Relaxed surfaces of Gd2O3 (P-3m1)

Miller indices refer to the conventional cell with roughly a = 3.7 Å, c = 5.9 Å. A slab's termination, or an adsorbate's site, needn't be the most stable one. Unless it was free, the lattice is the bulk crystal's, which may come from another functional.

A (01-11) slab (8 Gd and 12 O atoms), relaxed in r2SCAN:
20
Lattice="3.7263 0 0 -1.8631 6.7271 0 0 0 25.6433" pbc="T T F"
O 0 0.135 7.708
Gd 1.863 1.176 8.349
O 0 3.199 8.721
Gd 1.863 4.878 8.876
O 0 5.958 9.499
O 1.863 1.708 10.52
Gd 0 2.806 11.126
O 1.863 4.635 11.307
Gd 0 6.425 11.663
O 0 0.737 12.332
O 0 3.372 13.311
Gd 1.863 4.411 13.98
O 0 6.201 14.337
Gd 0 1.303 14.517
O 1.863 2.401 15.123
O 1.863 4.878 16.144
Gd 0 5.959 16.768
O 0 0.91 16.922
Gd 1.863 2.934 17.295
O 0 3.975 17.935

A (10-11) slab (16 Gd and 24 O atoms), relaxed in r2SCAN:
40
Lattice="3.7263 0 0 0 13.4542 0 0 0 26.8249" pbc="T T F"
O 1.809 12.4 8.23
O 2.015 6.22 8.299
O 0.341 2.851 8.418
Gd 2.207 4.162 8.911
Gd 1.767 1.024 9.122
Gd 3.663 11.59 9.171
Gd 0.132 7.165 9.349
O 0.078 9.482 10.037
O 3.723 0.246 10.13
O 0.081 5.114 10.594
O 2.014 2.681 10.721
O 1.97 7.453 10.683
O 1.954 11.677 10.997
Gd 1.934 9.503 11.55
Gd 0.147 3.034 11.879
Gd 1.977 5.961 12.27
Gd 0.105 12.607 12.287
O 0.115 1.245 13.126
O 1.973 8.03 13.334
O 0.11 10.315 13.266
O 1.973 3.669 13.537
O 0.11 5.954 13.469
O 1.978 12.739 13.678
Gd 1.969 1.376 14.516
Gd 0.114 8.023 14.534
Gd 2.009 10.949 14.924
Gd 0.071 4.481 15.254
O 0.091 2.306 15.806
O 0.107 6.531 16.121
O 0.151 11.302 16.082
O 1.944 8.869 16.21
O 1.86 0.283 16.674
O 1.941 4.501 16.766
Gd 1.995 6.818 17.455
Gd 1.801 2.393 17.632
Gd 3.631 12.959 17.681
Gd 0.342 9.822 17.892
O 2.202 11.133 18.385
O 0.151 7.763 18.504
O 3.673 1.584 18.574

A (0001) slab (8 Gd and 12 O atoms), relaxed in r2SCAN:
20
Lattice="3.7263 0 0 0 6.4541 0 0 0 25.4655" pbc="T T F"
O 0 2.152 7.668
O 1.863 5.379 7.668
Gd 1.863 1.076 8.307
Gd 0 4.303 8.307
O 0 -0.001 9.786
O 1.863 3.227 9.786
Gd 0 2.151 11.245
Gd 1.863 5.378 11.245
O 1.863 1.075 11.873
O 0 4.302 11.873
O 0 2.152 13.593
O 1.863 5.379 13.593
Gd 1.863 1.076 14.221
Gd 0 4.303 14.221
O 0 0.001 15.679
O 1.863 3.228 15.679
Gd 0 2.151 17.159
Gd 1.863 5.378 17.159
O 1.863 1.076 17.798
O 0 4.303 17.798

A (01-12) slab (20 Gd and 30 O atoms), relaxed in r2SCAN:
50
Lattice="7.4526 0 0 0 8.7462 0 0 0 26.2692" pbc="T T F"
O 1.879 7.587 7.824
O 5.589 8.06 7.863
O 1.843 1.741 7.961
Gd 0.169 0.251 8.112
Gd 3.56 0.291 8.099
Gd 1.91 6.363 9.643
Gd 5.573 6.566 9.616
O 3.847 1.734 9.864
O 7.278 1.697 9.858
O 3.875 4.898 9.931
O 0.089 7.667 9.91
O 3.659 7.722 9.877
Gd 1.822 2.808 9.973
O 7.345 4.82 9.962
Gd 5.563 3.083 10.326
Gd 3.739 0.221 11.71
Gd 7.399 0.212 11.697
O 1.827 1.382 11.807
O 5.585 1.457 12.012
O 1.919 4.113 12.009
O 5.556 7.203 12.012
O 1.935 7.087 12.124
O 5.555 4.178 12.233
Gd 0.051 5.312 12.346
Gd 3.697 5.368 12.499
Gd 1.892 2.555 13.771
Gd 5.539 2.611 13.923
O 0.035 3.745 14.036
O 3.655 0.837 14.146
O 0.034 0.72 14.258
O 3.671 3.811 14.26
O 0.004 6.467 14.257
O 3.762 6.541 14.463
Gd 1.85 7.702 14.559
Gd 5.643 7.711 14.572
Gd 0.027 4.84 15.943
O 1.715 3.025 16.338
O 5.697 3.103 16.307
Gd 3.767 5.115 16.297
O 1.931 0.201 16.392
O 5.501 0.257 16.359
O 1.742 6.189 16.405
O 5.764 6.226 16.411
Gd 3.679 1.56 16.626
Gd 0.017 1.358 16.654
Gd 2.03 7.633 18.17
Gd 5.42 7.672 18.158
O 3.746 6.182 18.308
O 3.711 0.336 18.445
O 0.001 8.61 18.407
